Relaxed point defects in AlTlW2O8 (P-3m1)

Each is one defect in a periodic cell, named by the atoms that it adds and removes. Nearby atoms may have rearranged, and its site needn't be the most stable one. Unless it was free, the lattice is the bulk crystal's, which may come from another functional.

F in place of one O atom (Al6FO47Tl6W12, charge -1), relaxed in r2SCAN+rVV10:
72
Lattice="8.3507 4.8213 0 0 9.6425 0 0 0 14.4101" pbc="T T T"
Al 0.094 0.066 0.067
Al 5.663 9.702 0.062
O 1.332 3.995 0.554
O 4.009 4.08 1.123
O 7.007 4.146 1.082
O 2.725 6.289 1.086
O 1.35 8.802 1.097
O 4.297 8.846 1.09
O 5.487 11.263 1.052
O 0.277 1.458 1.253
O 6.962 9.193 1.266
W 0.028 3.247 1.517
W 5.533 3.292 1.661
W 2.825 7.986 1.668
F 7.598 7.61 3.297
Tl 2.306 4.551 3.376
O 2.793 8.022 3.41
O 5.568 12.856 3.402
Tl 8.326 4.901 3.543
Tl 5.608 9.614 3.55
O 2.717 1.618 3.837
O 5.348 6.299 3.829
O 8.323 11.193 3.839
W 5.491 6.383 5.557
W 2.755 11.227 5.585
W 8.32 11.233 5.587
O 7.004 5.561 6.083
O 5.538 8.101 6.094
O 4.23 10.384 6.138
O 2.738 3.269 6.171
O 1.425 5.552 6.155
O 1.289 10.381 6.156
O 6.859 10.375 6.158
O 8.327 12.927 6.154
O 4.08 5.559 6.261
Al 2.737 4.794 7.248
Al 8.292 4.81 7.216
Al 5.529 9.596 7.216
O 1.416 4.042 8.339
O 6.967 4.059 8.319
O 8.297 6.32 8.339
O 4.206 8.84 8.317
O 4.035 4.004 8.377
O 2.699 6.319 8.367
O 1.259 8.879 8.365
O 6.832 8.85 8.354
O 5.532 11.121 8.352
W 2.731 8.02 8.913
W 8.31 8.013 8.915
W 5.527 12.821 8.911
O 5.532 3.201 10.663
O 2.76 8.013 10.664
O 8.339 8.026 10.666
Tl 0.031 0.032 10.844
Tl 2.888 4.869 10.826
Tl 5.607 9.648 10.843
O 5.679 6.512 11.039
O 2.837 11.136 10.954
O 8.273 11.393 10.954
W 0.06 6.519 12.702
W 2.888 11.258 12.703
W 5.695 6.504 12.793
O 3.005 3.359 13.12
O 1.623 5.722 13.09
O 7.171 5.669 13.345
O 0.061 8.201 13.309
O 4.345 10.391 13.274
O 6.989 10.467 13.338
O 4.23 5.653 13.359
O 5.719 8.187 13.377
O 1.429 10.462 13.353
Al 2.809 4.844 14.295

F in place of one O atom (Al12FO95Tl12W24, charge +1), loosely relaxed in r2SCAN+rVV10:
144
Lattice="11.1342 0 -7.2051 -5.5671 9.6425 -7.2051 5.5671 9.6425 7.2051" pbc="T T T"
Tl 5.572 9.437 -10.753
O 5.542 6.461 -10.627
O 2.821 11.278 -10.637
O 8.302 11.272 -10.637
W 5.554 6.421 -8.876
W 2.796 11.254 -8.884
W 8.345 11.25 -8.884
O 8.375 3.297 -8.285
O 4.094 5.571 -8.308
O 7.029 5.569 -8.331
O 9.673 5.561 -8.286
O 0.008 8.127 -8.312
O 5.565 8.118 -8.306
O -1.309 10.408 -8.311
O 1.328 10.408 -8.313
O 4.267 10.402 -8.325
O 6.882 10.398 -8.308
O 9.815 10.396 -8.328
O 2.796 12.949 -8.314
O 8.352 12.944 -8.31
O 7.047 15.21 -8.327
O 9.677 15.214 -8.307
Al 8.325 4.831 -7.234
Al 0.01 9.642 -7.21
Al 5.567 9.644 -7.199
Al 2.79 14.461 -7.198
Al 8.351 14.458 -7.2
O 11.132 1.579 -6.091
O 9.718 4.031 -6.082
O 4.112 4.06 -6.106
O 7.062 4.051 -6.1
O 2.787 6.335 -6.102
O 8.365 6.317 -6.102
O -4.257 8.91 -6.091
O -1.317 8.889 -6.108
O 1.315 8.885 -6.096
O 4.252 8.883 -6.104
O 6.886 8.871 -6.107
O 9.818 8.877 -6.111
O -0.004 11.163 -6.108
O 5.569 11.16 -6.1
O 11.129 11.16 -6.104
O 1.458 13.704 -6.113
O 4.095 13.7 -6.091
O 7.033 13.708 -6.102
O 9.666 13.708 -6.096
O 8.355 15.991 -6.116
O 9.831 18.549 -6.102
W 5.579 3.209 -5.543
W 11.136 3.213 -5.477
W -2.785 8.044 -5.541
W 2.784 8.032 -5.535
W 8.355 8.023 -5.543
W -0.01 12.857 -5.542
W 5.568 12.855 -5.532
W 11.136 12.856 -5.534
W 8.36 17.685 -5.543
O 5.585 3.219 -3.792
O -2.794 8.043 -3.79
O 2.788 8.023 -3.784
O 8.359 8.01 -3.793
O -0.018 12.862 -3.792
O 5.572 12.854 -3.781
O 11.144 12.857 -3.784
O 8.372 17.69 -3.793
F 11.138 3.214 -3.61
Tl 2.786 4.82 -3.621
Tl 8.178 4.921 -3.55
Tl 0.01 9.645 -3.604
Tl 11.128 9.64 -3.606
Tl 5.568 9.665 -3.605
Tl 8.331 14.446 -3.606
Tl 2.81 14.451 -3.605
Tl 5.574 19.276 -3.604
Tl -2.602 14.562 -3.547
O 2.781 1.614 -3.406
O -0.006 6.421 -3.408
O 5.61 6.431 -3.421
O 11.13 6.38 -3.433
O 8.352 11.245 -3.421
O 13.928 11.247 -3.408
O 2.784 11.25 -3.421
O -0.014 16.033 -3.422
O 5.573 16.07 -3.421
W 2.786 1.611 -1.659
W 0.001 6.419 -1.661
W 5.577 6.442 -1.67
W 11.14 6.415 -1.68
W 2.785 11.247 -1.671
W 8.356 11.243 -1.671
W 13.93 11.245 -1.661
W 0.017 16.056 -1.67
W 5.573 16.071 -1.67
O 1.314 0.772 -1.078
O 2.777 3.306 -1.08
O 1.466 5.562 -1.089
O 4.105 5.59 -1.117
O 7.044 5.584 -1.107
O 9.674 5.568 -1.105
O 0 8.115 -1.101
O 5.572 8.132 -1.102
O 11.147 8.11 -1.11
O 1.313 10.397 -1.109
O 4.253 10.398 -1.105
O 6.887 10.399 -1.1
O 9.829 10.392 -1.114
O 12.464 10.394 -1.1
O 15.406 10.406 -1.09
O 2.79 12.942 -1.1
O 8.358 12.939 -1.102
O 1.484 15.215 -1.107
O 4.105 15.223 -1.1
O 7.04 15.218 -1.105
O 0.018 17.757 -1.118
Al 2.811 4.837 -0.027
Al -0.002 9.646 -0.007
Al 5.569 9.649 0.004
Al 11.135 9.633 -0.006
Al 2.795 14.458 0.004
Al 8.346 14.455 0.003
Al 0.007 19.253 -0.027
O 1.415 4.032 1.112
O 4.073 4.058 1.11
O 2.761 6.321 1.107
O 8.35 6.337 1.104
O 1.31 8.879 1.102
O 4.246 8.871 1.094
O 6.879 8.881 1.108
O 9.823 8.879 1.102
O 12.455 8.885 1.101
O 5.562 11.158 1.113
O 11.141 11.157 1.097
O 1.469 13.708 1.103
O 4.101 13.709 1.118
O 7.042 13.698 1.113
O 2.777 15.992 1.095
W 2.777 8.027 1.663
W 8.352 8.034 1.671
W 5.569 12.855 1.679
O 2.783 8.016 3.414
O 8.347 8.035 3.422
O 5.571 12.854 3.43
Tl 5.577 9.641 3.584
Tl 2.787 14.457 3.582

F in place of one O atom (Al12FO95Tl12W24, atomic moments summing to 0.8 μB), relaxed in r2SCAN+rVV10:
144
Lattice="11.1342 0 -7.2051 -5.5671 9.6425 -7.2051 5.5671 9.6425 7.2051" pbc="T T T"
Tl 5.574 9.593 -10.796
Tl 0.036 9.651 -10.796
O 5.615 6.435 -10.607
O 2.687 11.196 -10.618
O 8.324 11.307 -10.619
W 5.62 6.433 -8.857
W 2.787 11.254 -8.874
W 8.365 11.274 -8.869
O 4.147 5.587 -8.297
O 7.099 5.592 -8.3
O 9.754 5.6 -8.257
O 0.03 8.129 -8.28
O 5.607 8.128 -8.285
O -1.273 10.406 -8.307
O 1.345 10.41 -8.25
O 4.274 10.407 -8.338
O 6.904 10.422 -8.291
O 9.845 10.427 -8.326
O 2.794 12.961 -8.327
O 8.366 12.965 -8.29
O 7.061 15.232 -8.303
O 9.688 15.249 -8.299
O 8.443 3.333 -8.244
Al 2.819 4.837 -7.202
Al 8.41 4.861 -7.162
Al -5.509 9.671 -7.16
Al 0.018 9.652 -7.179
Al 5.58 9.664 -7.204
Al 8.375 14.483 -7.192
O 4.134 4.076 -6.1
O 7.072 4.079 -6.089
O 2.811 6.358 -6.1
O 8.341 6.397 -6.09
O -4.223 8.856 -6.07
O -1.289 8.898 -6.075
O 1.328 8.902 -6.068
O 4.265 8.912 -6.101
O 6.895 8.93 -6.077
O 9.84 8.922 -6.1
O -0.007 11.187 -6.09
O 5.57 11.189 -6.107
O 11.158 11.183 -6.097
O 1.448 13.739 -6.125
O 4.095 13.717 -6.09
O 7.047 13.731 -6.093
O 9.688 13.728 -6.085
O 8.377 16.004 -6.098
O 9.846 18.551 -6.087
O 11.269 1.493 -5.975
O 9.711 4.214 -5.96
W 11.167 3.24 -5.567
W 5.601 3.228 -5.53
W -2.746 8.035 -5.496
W 2.806 8.052 -5.525
W 8.368 8.087 -5.516
W -0.013 12.885 -5.539
W 5.575 12.881 -5.53
W 11.158 12.878 -5.521
W 8.378 17.697 -5.527
O 5.589 3.236 -3.78
O 2.816 8.043 -3.775
O 8.375 8.083 -3.765
O 0.008 12.887 -3.791
O 5.576 12.87 -3.78
O 11.159 12.868 -3.771
O 8.383 17.685 -3.776
F 10.683 2.954 -3.701
O -2.749 8.046 -3.746
Tl -2.735 4.83 -3.575
Tl 2.843 4.837 -3.619
Tl 8.316 4.865 -3.603
Tl 0.034 9.681 -3.593
Tl 5.586 9.679 -3.597
Tl 11.186 9.676 -3.595
Tl 2.795 14.494 -3.595
Tl 8.372 14.492 -3.593
O 2.804 1.559 -3.424
O 11.165 6.385 -3.417
O -0.033 6.478 -3.437
O 5.588 6.455 -3.424
O 2.808 11.276 -3.41
O 8.376 11.275 -3.42
O 13.987 11.296 -3.371
O 0.029 16.104 -3.398
O 5.592 16.091 -3.405
W 2.837 1.625 -1.676
W 11.164 6.44 -1.666
W 0.047 6.469 -1.689
W 5.621 6.474 -1.672
W 2.813 11.276 -1.66
W 8.391 11.269 -1.67
W 5.595 16.082 -1.655
W 13.988 11.285 -1.622
W 0.028 16.101 -1.647
O 2.918 3.349 -1.193
O 1.578 5.667 -1.218
O 4.176 5.632 -1.052
O 7.096 5.629 -1.12
O 9.705 5.593 -1.081
O 11.179 8.148 -1.122
O 0.039 8.162 -1.113
O 5.629 8.173 -1.116
O 1.341 10.436 -1.093
O 4.282 10.426 -1.091
O 6.921 10.435 -1.086
O 9.869 10.422 -1.115
O 12.518 10.431 -1.069
O 15.463 10.447 -1.059
O 2.811 12.971 -1.092
O 8.394 12.964 -1.104
O 1.493 15.246 -1.081
O 4.127 15.234 -1.086
O 7.071 15.234 -1.101
O 0.043 17.798 -1.082
O 1.372 0.816 -1.045
Al 2.811 4.846 -0.06
Al 8.367 4.834 -0.003
Al 0.021 9.671 -0.001
Al 5.599 9.664 0.01
Al 11.171 9.659 0
Al 2.813 14.48 0.02
O 1.383 4.027 0.8
O 4.05 4.062 1.129
O 2.743 6.326 1.109
O 8.368 6.354 1.11
O 1.34 8.905 1.104
O 4.276 8.865 1.09
O 6.909 8.901 1.118
O 9.849 8.891 1.095
O 12.471 8.895 1.114
O 5.59 11.167 1.126
O 11.161 11.174 1.11
O 1.496 13.721 1.12
O 4.13 13.714 1.121
O 7.07 13.714 1.103
O 2.823 15.983 1.137
W 2.796 8.033 1.659
W 8.381 8.05 1.675
W 5.603 12.869 1.681
O 2.796 8.041 3.409
O 8.392 8.04 3.425
O 5.613 12.878 3.431
Tl 2.797 4.843 3.575
Tl 5.611 9.655 3.62

F in place of one O atom (Al6FO47Tl6W12, charge +1), loosely relaxed in HSE06:
72
Lattice="8.3507 4.8213 0 0 9.6425 0 0 0 14.4101" pbc="T T T"
O 1.41 4.036 1.089
O 4.077 4.051 1.098
O 7.021 4.087 1.075
O 2.751 6.338 1.079
O 8.341 6.402 1.093
O 1.313 8.906 1.097
O 4.26 8.87 1.07
O 6.928 8.857 1.107
O 5.577 11.158 1.074
W 5.564 3.214 1.618
W 2.781 8.037 1.618
W 8.348 8.037 1.682
O 2.792 8.036 3.36
O 5.571 12.85 3.359
F 0.002 3.216 3.542
Tl 3.009 4.948 3.668
Tl 0.003 9.387 3.665
Tl 5.36 9.762 3.662
O 2.76 1.618 3.813
O 5.569 6.434 3.815
O 8.345 11.243 3.814
W 2.771 1.615 5.56
W 0.007 6.406 5.561
W 5.591 6.435 5.562
O 2.794 3.303 6.117
O 1.483 5.565 6.089
O 4.127 5.582 6.117
O 7.058 5.579 6.089
O 0.017 8.102 6.112
O 5.59 8.125 6.113
O 1.321 10.398 6.124
O 4.251 10.405 6.08
O 6.894 10.387 6.119
Al 2.784 4.82 7.228
Al 0.001 9.642 7.229
Al 5.567 9.643 7.225
O 1.452 4.065 8.307
O 4.094 4.069 8.328
O 7.021 4.06 8.294
O 2.773 6.349 8.3
O 8.336 6.347 8.314
O 1.304 8.88 8.329
O 4.232 8.891 8.291
O 6.874 8.885 8.335
O 5.548 11.17 8.297
W 5.562 3.215 8.868
W 2.779 8.037 8.868
W 8.345 8.037 8.88
O 0.004 3.214 10.62
O 2.795 8.033 10.608
O 5.575 12.85 10.608
Tl 2.783 4.825 10.778
Tl 8.345 4.819 10.778
Tl 5.563 9.642 10.776
O 2.748 1.627 10.998
O 0 6.403 10.998
O 5.588 6.44 10.998
W 2.767 1.617 12.734
W 0.005 6.405 12.734
W 5.591 6.437 12.734
O 1.316 0.768 13.325
O 2.781 3.3 13.321
O 1.47 5.561 13.301
O 4.129 5.589 13.302
O 7.053 5.59 13.301
O 0.013 8.096 13.297
O 5.596 8.121 13.316
O 4.239 10.409 13.272
O 6.898 10.384 13.319
Al 2.816 4.839 14.362
Al 0.001 9.605 14.362
Al 5.535 9.661 14.355

F in place of one O atom (Al6FO47Tl6W12, atomic moments summing to 0.9 μB), loosely relaxed in HSE06:
72
Lattice="8.3507 4.8213 0 0 9.6425 0 0 0 14.4101" pbc="T T T"
Al 0.052 0.032 0.036
Al 5.617 9.68 0.03
O 1.366 4.026 0.797
O 6.996 4.108 1.066
O 2.733 6.318 1.117
O 1.313 8.845 1.138
O 4.25 8.866 1.063
O 5.513 11.214 1.089
O 0.114 1.497 1.22
O 4.035 4.068 1.156
O 6.906 9.03 1.244
W 0.01 3.237 1.619
W 5.544 3.254 1.655
W 2.797 8.018 1.658
O 5.58 3.226 3.396
O 2.817 8.026 3.398
F 7.877 7.769 3.476
Tl 2.77 4.833 3.583
Tl 5.49 9.672 3.597
Tl 8.319 14.398 3.599
O 2.693 1.648 3.812
O 5.411 6.336 3.808
O 8.339 11.167 3.813
W 5.517 6.397 5.542
W 2.745 1.601 5.554
W 8.328 11.219 5.555
O 2.757 3.282 6.134
O 1.445 5.56 6.112
O 7.007 5.561 6.061
O 5.541 8.101 6.075
O 1.297 10.386 6.132
O 4.229 10.395 6.062
O 6.87 10.377 6.128
O 8.337 12.92 6.087
O 4.081 5.561 6.173
Al 2.743 4.8 7.236
Al 8.304 4.802 7.196
Al 5.525 9.614 7.192
O 1.408 4.042 8.305
O 4.05 4.033 8.343
O 6.975 4.036 8.27
O 2.726 6.325 8.326
O 8.291 6.322 8.304
O 1.256 8.857 8.324
O 4.186 8.863 8.263
O 6.827 8.853 8.319
O 5.507 11.138 8.298
W 2.737 8.023 8.865
W 8.301 8.013 8.871
W 5.528 12.828 8.864
O 2.767 8.032 10.604
O 8.308 8.014 10.61
O 5.55 12.834 10.604
Tl 0.028 0.016 10.815
Tl 2.858 4.854 10.818
Tl 5.596 9.649 10.814
O 2.781 11.192 11.012
O 8.292 11.315 11.01
O 5.595 6.458 11.052
W 0.054 6.478 12.747
W 2.854 11.267 12.749
W 5.654 6.474 12.792
O 2.934 3.344 13.225
O 1.585 5.667 13.187
O 7.141 5.645 13.316
O 0.068 8.167 13.318
O 4.33 10.414 13.275
O 1.412 0.815 13.404
O 4.213 5.634 13.408
O 5.691 8.163 13.352
O 6.986 10.441 13.392
Al 2.81 4.843 14.356

F in place of one O atom (Al6FO47Tl6W12, charge -1), loosely relaxed in HSE06:
72
Lattice="8.3507 4.8213 0 0 9.6425 0 0 0 14.4101" pbc="T T T"
Al 0.092 0.066 0.069
Al 5.664 9.701 0.064
O 1.329 3.997 0.556
O 4.011 4.079 1.127
O 7 4.141 1.077
O 2.727 6.293 1.089
O 1.35 8.8 1.097
O 4.289 8.845 1.085
O 5.486 11.267 1.051
O 0.269 1.463 1.248
O 6.961 9.187 1.264
W 0.028 3.249 1.511
W 5.531 3.292 1.651
W 2.824 7.987 1.656
F 7.607 7.617 3.288
O 5.569 3.217 3.385
Tl 2.303 4.551 3.378
O 2.798 8.021 3.391
Tl 8.329 4.901 3.538
Tl 5.61 9.616 3.544
O 2.716 1.616 3.855
O 5.346 6.298 3.853
O 8.32 11.198 3.858
W 5.493 6.382 5.571
W 2.754 11.227 5.594
W 8.32 11.232 5.596
O 7.001 5.562 6.085
O 5.537 8.095 6.098
O 4.228 10.388 6.135
O 2.741 3.265 6.171
O 1.424 5.555 6.153
O 1.295 10.382 6.162
O 6.865 10.378 6.163
O 8.329 12.922 6.154
O 4.083 5.56 6.263
Al 2.737 4.794 7.244
Al 8.292 4.809 7.214
Al 5.528 9.597 7.212
O 1.409 4.04 8.328
O 6.964 4.053 8.311
O 8.295 6.324 8.332
O 4.199 8.84 8.307
O 6.833 8.849 8.348
O 5.529 11.128 8.342
O 4.038 4.003 8.37
O 2.7 6.324 8.357
O 1.263 8.875 8.358
W 2.732 8.02 8.896
W 8.308 8.013 8.899
W 5.526 12.822 8.896
O 5.537 3.202 10.637
O 2.765 8.015 10.637
O 8.337 8.025 10.64
Tl 0.03 0.03 10.846
Tl 2.886 4.868 10.828
Tl 5.606 9.648 10.845
O 2.833 11.142 10.98
O 8.275 11.386 10.978
O 5.671 6.507 11.063
W 0.062 6.518 12.716
W 2.89 11.258 12.719
W 5.693 6.501 12.807
O 3.007 3.353 13.132
O 1.622 5.726 13.097
O 7.168 5.669 13.346
O 0.061 8.196 13.315
O 4.343 10.393 13.279
O 6.995 10.47 13.345
O 4.235 5.653 13.374
O 5.721 8.182 13.382
O 1.435 10.463 13.36
Al 2.808 4.843 14.301
